Relaxed structures from a DFT study of these cases:
- HfCl4 adsorbed on a full inhibitor layer of acetic acid (bound by AcOH → C2H3O2* + ½ H2; 6.8 per nm²) on bare Co(0001)
- the reaction [C2H3O2]* + HfCl4 → Cl* + [C2H3O2]HfCl3* at a full inhibitor layer of acetic acid (bound by AcOH → C2H3O2* + ½ H2; 6.8 per nm²) on bare Co(0001)
- the reaction HfCl4 → HfCl3* + Cl* at a full inhibitor layer of acetic acid (bound by AcOH → C2H3O2* + ½ H2; 6.8 per nm²) on bare Co(0001)
- HfCl4 adsorbed on a full inhibitor layer of acetic acid (bound by AcOH → C2H3O2* + ½ H2; 6.8 per nm²), less one molecule per cell, on bare Co(0001)
- the reaction [C2H3O2]* + HfCl4 → Cl* + [C2H3O2]HfCl3* at a full inhibitor layer of acetic acid (bound by AcOH → C2H3O2* + ½ H2; 6.8 per nm²), less one molecule per cell, on bare Co(0001)

They can include metastable forms and reference structures, such as a clean host or a free molecule. Learned potentials proposed many of the starting structures, and made any amorphous part.

A slab (C20Cl4Co112H30HfO20, net moment 202.9 μB), relaxed in r2SCAN+rVV10 with the first 56 atoms held:
187
Lattice="13.0347 0 0 -6.5174 11.2884 0 0 0 30" pbc="T T F"
Co 3.724 0.537 6
Co 10.242 0.537 6
Co -0.466 1.344 6
Co 6.052 1.344 6
Co 1.862 2.15 6
Co 8.38 2.15 6
Co 4.19 2.957 6
Co 10.707 2.957 6
Co 0 3.763 6
Co 6.517 3.763 6
Co 2.328 4.569 6
Co 8.845 4.569 6
Co -1.862 5.375 6
Co 4.655 5.375 6
Co 0.465 6.182 6
Co 6.983 6.182 6
Co -3.724 6.988 6
Co 2.793 6.988 6
Co -1.397 7.794 6
Co 5.121 7.794 6
Co 0.931 8.601 6
Co 7.448 8.601 6
Co -3.259 9.407 6
Co 3.259 9.407 6
Co -0.931 10.213 6
Co 5.586 10.213 6
Co -5.121 11.02 6
Co 1.397 11.02 6
Co 5.121 0.269 8.001
Co 11.638 0.269 8.001
Co 0.931 1.075 8.001
Co 7.448 1.075 8.001
Co 3.259 1.881 8.001
Co 9.776 1.881 8.001
Co -0.931 2.688 8.001
Co 5.586 2.688 8.001
Co 1.397 3.494 8.001
Co 7.914 3.494 8.001
Co 3.724 4.3 8.001
Co 10.242 4.3 8.001
Co -0.465 5.107 8.001
Co 6.052 5.107 8.001
Co 1.862 5.913 8.001
Co 8.38 5.913 8.001
Co -2.328 6.719 8.001
Co 4.19 6.719 8.001
Co 0 7.526 8.001
Co 6.517 7.526 8.001
Co -4.19 8.332 8.001
Co 2.328 8.332 8.001
Co -1.862 9.138 8.001
Co 4.655 9.138 8.001
Co 0.466 9.945 8.001
Co 6.983 9.945 8.001
Co -3.724 10.751 8.001
Co 2.793 10.751 8.001
Co 10.261 0.535 10.037
Co -0.464 1.357 10.025
Co 1.879 2.168 10.024
Co 8.383 2.178 10.021
Co 4.217 2.98 10.049
Co 10.735 2.987 10.049
Co 0.459 6.203 10.041
Co 7.008 6.176 10.041
Co 2.817 6.998 10.023
Co 7.468 8.617 10.033
Co 3.282 9.43 10.044
Co 3.744 0.532 10.07
Co 6.039 1.353 10.067
Co 0.007 3.755 10.097
Co 6.536 3.765 10.072
Co 2.33 4.557 10.061
Co 8.86 4.574 10.109
Co -1.863 5.391 10.077
Co 4.65 5.381 10.086
Co -3.701 6.981 10.08
Co -1.39 7.803 10.104
Co 5.113 7.798 10.064
Co 0.918 8.619 10.071
Co -3.23 9.429 10.063
Co -0.913 10.226 10.095
Co 5.607 10.193 10.093
Co -5.108 11.002 10.081
Co 1.412 11.011 10.065
Co 0.967 1.12 11.897
Co 7.459 1.091 11.891
Co 3.25 1.882 11.938
Co 9.791 1.88 11.887
Co 1.889 5.949 11.899
Co 6.543 7.564 11.898
Co 2.342 8.361 11.919
Co 11.686 0.282 11.967
Co -0.949 2.63 12.028
Co 5.58 2.712 12.033
Co 3.685 4.284 12.008
Co -0.443 5.123 11.975
Co 6.067 5.123 11.969
Co 8.36 5.909 12.032
Co 0.023 7.52 12.033
Co -4.18 8.332 11.956
Co 4.627 9.122 12.024
Co -1.858 9.158 12.044
Co -3.724 10.757 12.038
Co 2.828 10.812 12.025
Co 5.147 0.294 12.06
Co 7.931 3.461 12.061
Co 1.38 3.578 12.117
Co 10.265 4.298 12.052
Co -2.316 6.72 12.082
Co 4.278 6.725 12.112
Co 0.519 9.958 12.072
Co 6.969 10.018 12.139
O 2.077 1.814 13.637
O 2.529 7.106 13.56
O 7.597 8.266 13.624
O 0.465 4.452 13.756
O 5.259 5.914 13.761
O 6.014 10.914 13.796
O 5.199 0.464 14.023
O 5.559 2.664 14.003
O 8.168 3.218 14.014
O 10.166 4.216 14.011
O 3.594 4.454 14.049
O -1.95 9.082 13.976
O 0.815 10.009 14.044
O 2.691 11.223 13.988
O -0.747 2.604 14.065
O 8.078 6.131 14.058
O -2.312 6.88 14.054
O 0.375 7.327 14.067
O 4.683 9.142 14.069
O -4.043 10.945 14.063
C 2.181 0.799 14.443
C 1.55 7.179 14.415
C 7.754 7.262 14.439
C -0.194 3.626 14.504
C 4.531 5.138 14.491
C 5.321 10.11 14.526
C 5.391 1.566 14.597
C 9.177 3.709 14.595
C -2.108 7.999 14.595
C 1.734 10.656 14.6
C 1.945 7.052 15.85
C 1.897 1.093 15.882
C 4.908 5.092 15.937
C 7.507 7.559 15.882
H 0.819 1.245 15.978
C -0.256 3.992 15.952
H 5.916 4.676 15.997
H -0.755 4.963 16.019
H 2.207 6.007 16.033
H 2.837 7.654 16.031
H 6.446 7.791 16.003
C 5.311 10.406 15.994
H 11.39 0.109 16.133
C 5.433 1.577 16.104
C 9.207 3.658 16.098
C -2.023 8.072 16.096
C 1.717 10.752 16.103
H 2.385 2.024 16.173
H 8.072 8.446 16.171
H 0.755 4.107 16.344
H 4.934 6.103 16.345
H 8.488 0.477 16.413
H 6.411 1.935 16.43
H 9.752 2.762 16.407
H -0.969 8.186 16.355
H 6.334 10.437 16.369
H 2.216 0.272 16.52
H 5.248 0.581 16.499
H 4.689 2.273 16.492
H -0.803 3.249 16.527
H 8.196 3.606 16.501
H 4.215 4.463 16.492
H 9.732 4.528 16.491
H 7.774 6.709 16.507
H 1.135 7.343 16.514
H -2.547 8.958 16.455
H 4.737 9.663 16.543
H 2.477 10.083 16.511
H 0.743 10.464 16.491
H -2.417 7.17 16.562
Cl 2.541 4.138 18.811
Cl 4.29 7.525 18.813
Cl 6.334 4.322 19.076
Hf 4.341 5.353 19.604
Cl 4.177 5.438 21.894

A slab (C20Cl4Co112H30HfO20, net moment 202.9 μB), relaxed in r2SCAN+rVV10 with the first 56 atoms held:
187
Lattice="13.0347 0 0 -6.5174 11.2884 0 0 0 30" pbc="T T F"
Co 3.724 0.537 6
Co 10.242 0.537 6
Co -0.466 1.344 6
Co 6.052 1.344 6
Co 1.862 2.15 6
Co 8.38 2.15 6
Co 4.19 2.957 6
Co 10.707 2.957 6
Co 0 3.763 6
Co 6.517 3.763 6
Co 2.328 4.569 6
Co 8.845 4.569 6
Co -1.862 5.375 6
Co 4.655 5.375 6
Co 0.465 6.182 6
Co 6.983 6.182 6
Co -3.724 6.988 6
Co 2.793 6.988 6
Co -1.397 7.794 6
Co 5.121 7.794 6
Co 0.931 8.601 6
Co 7.448 8.601 6
Co -3.259 9.407 6
Co 3.259 9.407 6
Co -0.931 10.213 6
Co 5.586 10.213 6
Co -5.121 11.02 6
Co 1.397 11.02 6
Co 5.121 0.269 8.001
Co 11.638 0.269 8.001
Co 0.931 1.075 8.001
Co 7.448 1.075 8.001
Co 3.259 1.881 8.001
Co 9.776 1.881 8.001
Co -0.931 2.688 8.001
Co 5.586 2.688 8.001
Co 1.397 3.494 8.001
Co 7.914 3.494 8.001
Co 3.724 4.3 8.001
Co 10.242 4.3 8.001
Co -0.465 5.107 8.001
Co 6.052 5.107 8.001
Co 1.862 5.913 8.001
Co 8.38 5.913 8.001
Co -2.328 6.719 8.001
Co 4.19 6.719 8.001
Co 0 7.526 8.001
Co 6.517 7.526 8.001
Co -4.19 8.332 8.001
Co 2.328 8.332 8.001
Co -1.862 9.138 8.001
Co 4.655 9.138 8.001
Co 0.466 9.945 8.001
Co 6.983 9.945 8.001
Co -3.724 10.751 8.001
Co 2.793 10.751 8.001
Co -0.466 1.356 10.027
Co 1.877 2.169 10.031
Co 8.396 2.16 10.024
Co 0.461 6.205 10.045
Co 7.004 6.181 10.037
Co 2.818 6.999 10.022
Co 7.468 8.618 10.036
Co 3.279 9.434 10.049
Co 3.739 0.53 10.068
Co 10.248 0.544 10.06
Co 6.042 1.354 10.066
Co 4.218 2.972 10.056
Co 10.723 2.977 10.071
Co 0.007 3.756 10.098
Co 6.526 3.766 10.057
Co 2.332 4.553 10.061
Co 8.867 4.588 10.071
Co -1.855 5.394 10.067
Co 4.645 5.381 10.089
Co -3.698 6.989 10.083
Co -1.388 7.807 10.106
Co 5.112 7.796 10.07
Co 0.922 8.619 10.072
Co -3.233 9.428 10.062
Co -0.915 10.226 10.095
Co 5.596 10.197 10.085
Co -5.112 11.006 10.077
Co 1.412 11.006 10.07
Co 0.959 1.118 11.908
Co 7.447 1.071 11.891
Co 3.254 1.879 11.944
Co 1.901 5.943 11.895
Co 6.555 7.563 11.905
Co 2.344 8.347 11.923
Co 11.658 0.293 11.97
Co 9.772 1.909 11.995
Co -0.948 2.631 12.021
Co 5.622 2.718 12.046
Co 7.94 3.487 11.963
Co 3.698 4.261 12.013
Co 10.282 4.331 12.019
Co -0.433 5.123 11.978
Co 6.072 5.122 11.967
Co 8.36 5.891 12.021
Co 0.031 7.528 12.037
Co -4.196 8.326 11.973
Co 4.638 9.104 12.022
Co -1.868 9.166 12.043
Co -3.744 10.746 12.03
Co 2.827 10.782 12.037
Co 5.116 0.313 12.053
Co 1.382 3.582 12.125
Co -2.312 6.734 12.08
Co 4.279 6.709 12.126
Co 0.496 9.967 12.075
Co 6.956 10.028 12.107
O 2.04 1.793 13.631
O 2.532 7.102 13.581
O 8.73 2.522 13.709
O 7.626 8.188 13.667
O 0.476 4.431 13.794
O 5.254 5.895 13.776
O 6.014 10.898 13.77
O 5.078 0.546 14.01
O 5.84 2.645 14.043
O 10.13 4.23 14.015
O 3.653 4.36 14.049
O 8.068 6.031 14.046
O -1.97 9.096 13.974
O 0.708 10.073 14.047
O 2.758 10.963 14.02
O -0.778 2.604 14.052
O -2.325 6.892 14.05
O 0.373 7.332 14.069
O 4.764 9.071 14.064
O -4.072 10.926 14.057
C 2.184 0.786 14.44
C 1.539 7.123 14.421
C 9.328 3.393 14.454
C -0.219 3.615 14.514
C 4.55 5.095 14.5
C 7.766 7.162 14.452
C 5.368 10.062 14.513
C 5.483 1.572 14.61
C -2.121 8.011 14.593
C 1.737 10.517 14.616
C 1.893 6.847 15.847
C 1.989 1.1 15.889
C 8.992 3.366 15.912
H 2.116 5.78 15.924
C 7.524 7.428 15.904
H 0.927 1.303 16.048
H 7.909 3.457 16.013
C -0.347 3.966 15.963
H -0.813 4.953 16.02
C 4.891 5.078 15.955
H 6.47 7.684 16.029
C 5.387 10.353 15.981
H 11.487 0.063 16.132
C 5.562 1.502 16.114
H 2.538 2.009 16.141
H 5.915 4.714 16.052
H 2.796 7.396 16.117
C -2.024 8.08 16.093
C 1.771 10.488 16.123
H 8.109 8.294 16.214
H 9.287 2.404 16.337
H -0.968 8.197 16.343
H 6.419 10.365 16.334
H 6.605 1.593 16.421
H 0.642 4.033 16.421
H 9.49 4.179 16.435
H 4.858 6.093 16.353
H 2.447 9.692 16.443
H 8.688 0.136 16.511
H 2.307 0.271 16.517
H 5.162 0.555 16.468
H -0.955 3.234 16.489
H 4.211 4.425 16.499
H 7.771 6.559 16.509
H 1.071 7.092 16.515
H -2.548 8.963 16.459
H 4.812 9.617 16.537
H 0.779 10.298 16.527
H 5.019 2.333 16.564
H -2.411 7.175 16.559
Cl 4.459 7.582 18.813
Cl 2.604 4.252 18.876
Cl 6.41 4.32 19.046
Hf 4.46 5.414 19.619
Cl 4.356 5.518 21.913

A slab (C20Co112H30O20, net moment 202.9 μB), relaxed in r2SCAN+rVV10 with the first 56 atoms held:
182
Lattice="13.0347 0 0 -6.5174 11.2884 0 0 0 25" pbc="T T F"
Co 3.724 0.537 6
Co 10.242 0.537 6
Co -0.466 1.344 6
Co 6.052 1.344 6
Co 1.862 2.15 6
Co 8.38 2.15 6
Co 4.19 2.957 6
Co 10.707 2.957 6
Co 0 3.763 6
Co 6.517 3.763 6
Co 2.328 4.569 6
Co 8.845 4.569 6
Co -1.862 5.375 6
Co 4.655 5.375 6
Co 0.465 6.182 6
Co 6.983 6.182 6
Co -3.724 6.988 6
Co 2.793 6.988 6
Co -1.397 7.794 6
Co 5.121 7.794 6
Co 0.931 8.601 6
Co 7.448 8.601 6
Co -3.259 9.407 6
Co 3.259 9.407 6
Co -0.931 10.213 6
Co 5.586 10.213 6
Co -5.121 11.02 6
Co 1.397 11.02 6
Co 5.121 0.269 8.001
Co 11.638 0.269 8.001
Co 0.931 1.075 8.001
Co 7.448 1.075 8.001
Co 3.259 1.881 8.001
Co 9.776 1.881 8.001
Co -0.931 2.688 8.001
Co 5.586 2.688 8.001
Co 1.397 3.494 8.001
Co 7.914 3.494 8.001
Co 3.724 4.3 8.001
Co 10.242 4.3 8.001
Co -0.465 5.107 8.001
Co 6.052 5.107 8.001
Co 1.862 5.913 8.001
Co 8.38 5.913 8.001
Co -2.328 6.719 8.001
Co 4.19 6.719 8.001
Co 0 7.526 8.001
Co 6.517 7.526 8.001
Co -4.19 8.332 8.001
Co 2.328 8.332 8.001
Co -1.862 9.138 8.001
Co 4.655 9.138 8.001
Co 0.466 9.945 8.001
Co 6.983 9.945 8.001
Co -3.724 10.751 8.001
Co 2.793 10.751 8.001
Co -0.467 1.357 10.027
Co 1.877 2.168 10.03
Co 8.395 2.162 10.024
Co 0.463 6.205 10.043
Co 7.002 6.18 10.04
Co 2.819 6.998 10.023
Co 7.467 8.617 10.034
Co 3.28 9.436 10.047
Co 3.74 0.532 10.068
Co 10.248 0.546 10.059
Co 6.041 1.356 10.066
Co 4.218 2.973 10.059
Co 10.723 2.978 10.07
Co 0.007 3.758 10.096
Co 6.525 3.769 10.059
Co 2.334 4.554 10.063
Co 8.866 4.589 10.07
Co -1.854 5.395 10.068
Co 4.644 5.381 10.096
Co -3.699 6.99 10.083
Co -1.388 7.807 10.105
Co 5.111 7.794 10.073
Co 0.922 8.62 10.071
Co -3.234 9.429 10.06
Co -0.915 10.226 10.095
Co 5.597 10.199 10.084
Co -5.113 11.007 10.076
Co 1.411 11.007 10.069
Co 0.96 1.121 11.908
Co 7.447 1.072 11.889
Co 3.249 1.879 11.945
Co 1.903 5.946 11.896
Co 6.555 7.565 11.91
Co 2.345 8.347 11.92
Co 11.657 0.294 11.97
Co 9.771 1.91 11.992
Co -0.947 2.633 12.02
Co 5.622 2.719 12.046
Co 7.941 3.486 11.964
Co 3.699 4.26 12.023
Co 10.284 4.333 12.017
Co -0.434 5.126 11.975
Co 6.071 5.124 11.977
Co 8.359 5.89 12.02
Co 0.03 7.53 12.032
Co -4.198 8.326 11.972
Co 4.639 9.104 12.023
Co -1.869 9.168 12.041
Co -3.745 10.745 12.027
Co 2.827 10.783 12.036
Co 5.115 0.314 12.052
Co 1.38 3.586 12.119
Co -2.315 6.737 12.08
Co 4.282 6.707 12.137
Co 0.496 9.969 12.074
Co 6.954 10.031 12.1
O 2.042 1.783 13.636
O 2.526 7.106 13.587
O 8.733 2.525 13.71
O 7.625 8.184 13.665
O 0.486 4.433 13.794
O 5.254 5.886 13.803
O 6.016 10.897 13.773
O 5.071 0.55 14.009
O 5.843 2.647 14.042
O 10.137 4.231 14.012
O 8.074 6.028 14.046
O -1.967 9.1 13.973
O 0.706 10.083 14.047
O 2.76 10.966 14.02
O -0.772 2.607 14.053
O 3.647 4.357 14.064
O -2.327 6.897 14.053
O 0.365 7.343 14.062
O 4.764 9.071 14.065
O -4.074 10.913 14.054
C 2.183 0.771 14.44
C 1.53 7.142 14.421
C 7.773 7.159 14.449
C 9.337 3.393 14.453
C -0.212 3.62 14.512
C 4.534 5.099 14.526
C 5.372 10.059 14.513
C 5.48 1.576 14.607
C -2.119 8.017 14.592
C 1.734 10.529 14.614
C 1.986 1.081 15.89
C 9.014 3.36 15.913
C 1.876 6.897 15.853
C 7.54 7.429 15.901
H 0.925 1.295 16.045
H 7.931 3.446 16.022
C -0.347 3.978 15.96
H -0.815 4.964 16.007
C 4.833 5.105 15.994
H 2.102 5.833 15.952
H 6.482 7.668 16.03
C 5.395 10.346 15.983
H 11.482 0.049 16.14
C 5.551 1.511 16.112
H 2.544 1.983 16.146
H 5.846 4.72 16.127
H 2.777 7.453 16.114
C -2.022 8.09 16.093
C 1.761 10.521 16.122
H 8.114 8.305 16.203
H 9.318 2.397 16.331
H -0.97 8.25 16.341
H 6.429 10.371 16.33
H 6.592 1.605 16.423
H 0.64 4.048 16.42
H 9.514 4.173 16.434
H 4.813 6.125 16.377
H 2.294 0.245 16.515
H 8.619 0.199 16.496
H 5.151 0.564 16.468
H -0.957 3.248 16.487
H 4.127 4.484 16.541
H 7.805 6.566 16.508
H 1.05 7.156 16.51
H -2.578 8.954 16.458
H 4.832 9.601 16.54
H 2.483 9.774 16.457
H 0.779 10.283 16.524
H 5.003 2.343 16.553
H -2.374 7.173 16.561

A slab (C20Co112H30O20, net moment 202.9 μB), relaxed in r2SCAN+rVV10 with the first 56 atoms held:
182
Lattice="13.0347 0 0 -6.5174 11.2884 0 0 0 25" pbc="T T F"
Co 3.724 0.537 6
Co 10.242 0.537 6
Co -0.466 1.344 6
Co 6.052 1.344 6
Co 1.862 2.15 6
Co 8.38 2.15 6
Co 4.19 2.957 6
Co 10.707 2.957 6
Co 0 3.763 6
Co 6.517 3.763 6
Co 2.328 4.569 6
Co 8.845 4.569 6
Co -1.862 5.375 6
Co 4.655 5.375 6
Co 0.465 6.182 6
Co 6.983 6.182 6
Co -3.724 6.988 6
Co 2.793 6.988 6
Co -1.397 7.794 6
Co 5.121 7.794 6
Co 0.931 8.601 6
Co 7.448 8.601 6
Co -3.259 9.407 6
Co 3.259 9.407 6
Co -0.931 10.213 6
Co 5.586 10.213 6
Co -5.121 11.02 6
Co 1.397 11.02 6
Co 5.121 0.269 8.001
Co 11.638 0.269 8.001
Co 0.931 1.075 8.001
Co 7.448 1.075 8.001
Co 3.259 1.881 8.001
Co 9.776 1.881 8.001
Co -0.931 2.688 8.001
Co 5.586 2.688 8.001
Co 1.397 3.494 8.001
Co 7.914 3.494 8.001
Co 3.724 4.3 8.001
Co 10.242 4.3 8.001
Co -0.465 5.107 8.001
Co 6.052 5.107 8.001
Co 1.862 5.913 8.001
Co 8.38 5.913 8.001
Co -2.328 6.719 8.001
Co 4.19 6.719 8.001
Co 0 7.526 8.001
Co 6.517 7.526 8.001
Co -4.19 8.332 8.001
Co 2.328 8.332 8.001
Co -1.862 9.138 8.001
Co 4.655 9.138 8.001
Co 0.466 9.945 8.001
Co 6.983 9.945 8.001
Co -3.724 10.751 8.001
Co 2.793 10.751 8.001
Co 10.261 0.535 10.036
Co -0.464 1.357 10.027
Co 1.88 2.167 10.025
Co 8.384 2.179 10.021
Co 10.733 2.986 10.049
Co 0.46 6.202 10.041
Co 7.006 6.175 10.042
Co 2.817 6.997 10.025
Co 7.466 8.615 10.032
Co 3.281 9.432 10.04
Co 3.743 0.533 10.072
Co 6.039 1.353 10.066
Co 4.217 2.979 10.051
Co 0.007 3.755 10.094
Co 6.535 3.766 10.074
Co 2.332 4.558 10.06
Co 8.859 4.574 10.108
Co -1.863 5.391 10.076
Co 4.649 5.381 10.091
Co -3.702 6.98 10.079
Co -1.391 7.803 10.105
Co 5.111 7.796 10.064
Co 0.919 8.62 10.071
Co -3.23 9.429 10.062
Co -0.914 10.227 10.094
Co 5.605 10.194 10.095
Co -5.112 11.002 10.082
Co 1.411 11.01 10.066
Co 0.967 1.123 11.894
Co 7.459 1.091 11.89
Co 3.243 1.881 11.945
Co 9.792 1.879 11.887
Co 1.892 5.954 11.903
Co 6.542 7.562 11.899
Co 2.344 8.358 11.918
Co 11.684 0.281 11.971
Co -0.946 2.63 12.028
Co 5.583 2.714 12.033
Co 3.683 4.28 12.013
Co 10.268 4.298 12.049
Co -0.444 5.125 11.974
Co 6.064 5.122 11.978
Co 8.358 5.905 12.03
Co 0.022 7.521 12.029
Co -4.183 8.331 11.953
Co 4.624 9.118 12.022
Co -1.858 9.16 12.042
Co -3.726 10.753 12.033
Co 2.828 10.809 12.024
Co 5.143 0.298 12.06
Co 7.935 3.459 12.061
Co 1.379 3.582 12.104
Co -2.32 6.723 12.082
Co 4.279 6.721 12.122
Co 0.518 9.959 12.072
Co 6.969 10.018 12.14
O 2.514 7.097 13.578
O 7.586 8.255 13.621
O 2.102 1.801 13.661
O 0.478 4.449 13.752
O 5.25 5.902 13.784
O 6.01 10.908 13.796
O 5.178 0.476 14.023
O 5.572 2.671 14.002
O 8.189 3.197 14.011
O 10.177 4.218 14.009
O -1.95 9.088 13.973
O 0.809 10.025 14.047
O 2.695 11.225 13.986
O -0.736 2.602 14.065
O 3.583 4.442 14.052
O 8.077 6.122 14.056
O -2.324 6.887 14.056
O 0.356 7.34 14.061
O 4.679 9.135 14.066
O -4.05 10.92 14.056
C 2.181 0.773 14.448
C 1.529 7.199 14.42
C 7.752 7.252 14.435
C -0.177 3.622 14.502
C 4.502 5.142 14.511
C 5.316 10.103 14.524
C 5.38 1.577 14.595
C 9.195 3.695 14.591
C -2.115 8.007 14.594
C 1.728 10.677 14.598
C 1.864 1.042 15.885
C 1.907 7.122 15.863
C 7.509 7.552 15.879
H 0.789 1.219 15.956
C -0.229 3.984 15.952
H -0.72 4.957 16.025
C 4.815 5.137 15.975
H 2.783 7.75 16.035
H 6.444 7.762 16.001
C 5.303 10.397 15.993
H 11.387 0.102 16.135
C 5.395 1.595 16.102
C 9.234 3.63 16.094
H 5.817 4.718 16.091
H 2.19 6.09 16.082
C -2.036 8.087 16.094
C 1.694 10.813 16.098
H 2.369 1.951 16.209
H 8.057 8.453 16.157
H 0.786 4.089 16.338
H 8.392 0.565 16.373
H 6.369 1.951 16.443
H 9.783 2.732 16.39
H 4.832 6.158 16.357
H -0.99 8.254 16.357
H -2.602 8.95 16.448
H 6.324 10.421 16.371
H 2.147 0.199 16.512
H 5.199 0.602 16.499
H 4.648 2.299 16.467
H -0.778 3.242 16.526
H 8.225 3.572 16.501
H 4.097 4.539 16.531
H 9.76 4.497 16.491
H 7.797 6.712 16.506
H 1.081 7.417 16.505
H 4.723 9.655 16.537
H 2.497 10.217 16.534
H 0.738 10.476 16.49
H -2.39 7.171 16.563

A slab (C20Cl4Co112H30HfO20, net moment 202.7 μB), relaxed in r2SCAN+rVV10 with the first 56 atoms held:
187
Lattice="13.0347 0 0 -6.5174 11.2884 0 0 0 30" pbc="T T F"
Co 3.724 0.537 6
Co 10.242 0.537 6
Co -0.466 1.344 6
Co 6.052 1.344 6
Co 1.862 2.15 6
Co 8.38 2.15 6
Co 4.19 2.957 6
Co 10.707 2.957 6
Co 0 3.763 6
Co 6.517 3.763 6
Co 2.328 4.569 6
Co 8.845 4.569 6
Co -1.862 5.375 6
Co 4.655 5.375 6
Co 0.465 6.182 6
Co 6.983 6.182 6
Co -3.724 6.988 6
Co 2.793 6.988 6
Co -1.397 7.794 6
Co 5.121 7.794 6
Co 0.931 8.601 6
Co 7.448 8.601 6
Co -3.259 9.407 6
Co 3.259 9.407 6
Co -0.931 10.213 6
Co 5.586 10.213 6
Co -5.121 11.02 6
Co 1.397 11.02 6
Co 5.121 0.269 8.001
Co 11.638 0.269 8.001
Co 0.931 1.075 8.001
Co 7.448 1.075 8.001
Co 3.259 1.881 8.001
Co 9.776 1.881 8.001
Co -0.931 2.688 8.001
Co 5.586 2.688 8.001
Co 1.397 3.494 8.001
Co 7.914 3.494 8.001
Co 3.724 4.3 8.001
Co 10.242 4.3 8.001
Co -0.465 5.107 8.001
Co 6.052 5.107 8.001
Co 1.862 5.913 8.001
Co 8.38 5.913 8.001
Co -2.328 6.719 8.001
Co 4.19 6.719 8.001
Co 0 7.526 8.001
Co 6.517 7.526 8.001
Co -4.19 8.332 8.001
Co 2.328 8.332 8.001
Co -1.862 9.138 8.001
Co 4.655 9.138 8.001
Co 0.466 9.945 8.001
Co 6.983 9.945 8.001
Co -3.724 10.751 8.001
Co 2.793 10.751 8.001
Co 6.082 1.349 10.031
Co 8.389 2.156 10.033
Co 10.746 2.97 10.02
Co 6.536 3.771 10.013
Co 6.985 6.197 10.011
Co 5.108 7.812 10.033
Co 7.473 8.629 10.033
Co -3.245 9.408 10.026
Co -0.926 10.21 10.042
Co 10.265 0.532 10.058
Co 3.742 0.575 10.05
Co -0.424 1.342 10.108
Co 4.173 2.964 10.079
Co 0.034 3.784 10.085
Co 2.343 4.564 10.107
Co 8.853 4.59 10.056
Co -1.839 5.386 10.061
Co 4.636 5.376 10.057
Co 0.483 6.175 10.1
Co -3.718 7 10.082
Co 2.795 6.988 10.063
Co -1.392 7.776 10.076
Co 0.943 8.594 10.062
Co 3.262 9.413 10.104
Co 5.579 10.229 10.054
Co 1.438 11.023 10.068
Co -5.093 11.062 10.052
Co 1.877 2.148 10.183
Co 5.166 0.289 11.943
Co 9.765 1.858 11.896
Co 5.649 2.724 11.911
Co 6.071 5.098 11.893
Co 6.529 7.565 11.894
Co 0.477 9.987 11.947
Co 7.009 10.02 11.89
Co -3.625 10.711 11.93
Co 11.638 0.3 12.043
Co 7.45 1.072 11.997
Co -0.967 2.703 11.959
Co 7.938 3.443 12.005
Co 10.218 4.305 11.955
Co 1.867 5.896 12.036
Co 8.306 5.903 11.978
Co -2.415 6.7 12.032
Co 4.241 6.745 11.987
Co -0.013 7.569 12.013
Co 2.334 8.321 12.023
Co -1.843 9.139 11.983
Co 4.723 9.158 12.021
Co 3.394 1.888 12.121
Co 1.366 3.444 12.104
Co 3.777 4.312 12.077
Co -0.492 5.149 12.058
Co -4.252 8.317 12.065
Co 2.816 10.743 12.092
Co 1.021 1.05 12.313
O 9.223 3.624 13.586
O -0.832 8.384 13.707
O 7.801 8.129 13.838
Cl 6.434 0.1 13.869
O -1.214 2.774 13.892
O 4.603 6.66 13.894
O 2.122 8.413 13.944
O 5.142 9.249 13.933
O -3.295 10.281 13.851
O 11.678 0.187 13.989
O 1.009 2.805 14.008
O 4.102 4.494 14.029
O -0.4 5.393 14.042
O 1.785 5.798 13.995
O 7.881 5.906 13.951
O -2.569 7.035 14.032
O 1.271 0.039 14.094
O 3.688 1.825 14.112
O 2.645 10.576 14.071
C -0.149 2.661 14.536
C 7.732 7.032 14.485
C -1.698 7.809 14.472
C 0.706 5.621 14.607
C 4.346 5.617 14.553
C 2.303 9.48 14.595
C 5.168 10.352 14.551
C -4.237 10.735 14.564
C 9.008 3.692 14.825
C 4.114 2.271 15.181
H -2.254 4.811 15.195
O 7.947 3.165 15.296
O 5.377 2.432 15.425
C 9.956 4.366 15.743
H 2.28 3.022 15.882
C -1.616 8.146 15.921
C -0.248 2.316 15.991
C 4.351 5.739 16.044
C 7.462 7.103 15.955
H -1.701 9.227 16.032
C 5.221 10.303 16.049
C -4.13 10.52 16.043
C 0.742 5.688 16.11
C 2.041 9.412 16.067
H 0.492 1.554 16.223
H 11.789 1.945 16.206
H 6.746 7.895 16.162
H 0.958 9.407 16.211
H -4.289 9.462 16.249
C 3.181 2.591 16.305
H 9.402 5.123 16.302
H 7.106 6.147 16.33
H 4.583 6.759 16.337
H -0.633 7.876 16.299
H 3.369 5.467 16.423
H 1.206 6.626 16.415
H 4.917 9.324 16.411
H 6.245 10.497 16.367
H -3.127 10.777 16.383
H 10.305 3.629 16.468
H 1.368 4.881 16.491
H 5.072 5.049 16.482
H -0.254 5.6 16.538
H 8.396 7.345 16.468
H -2.384 7.635 16.495
H 2.445 8.484 16.471
H 4.584 11.076 16.472
H -0.048 3.189 16.613
H 2.441 10.27 16.595
H -4.865 11.101 16.592
Hf 6.922 2.09 16.665
H 2.919 1.663 16.815
H 3.655 3.244 17.033
Cl 5.812 0.143 17.511
Cl 9.074 1.359 17.478
Cl 6.474 3.715 18.28
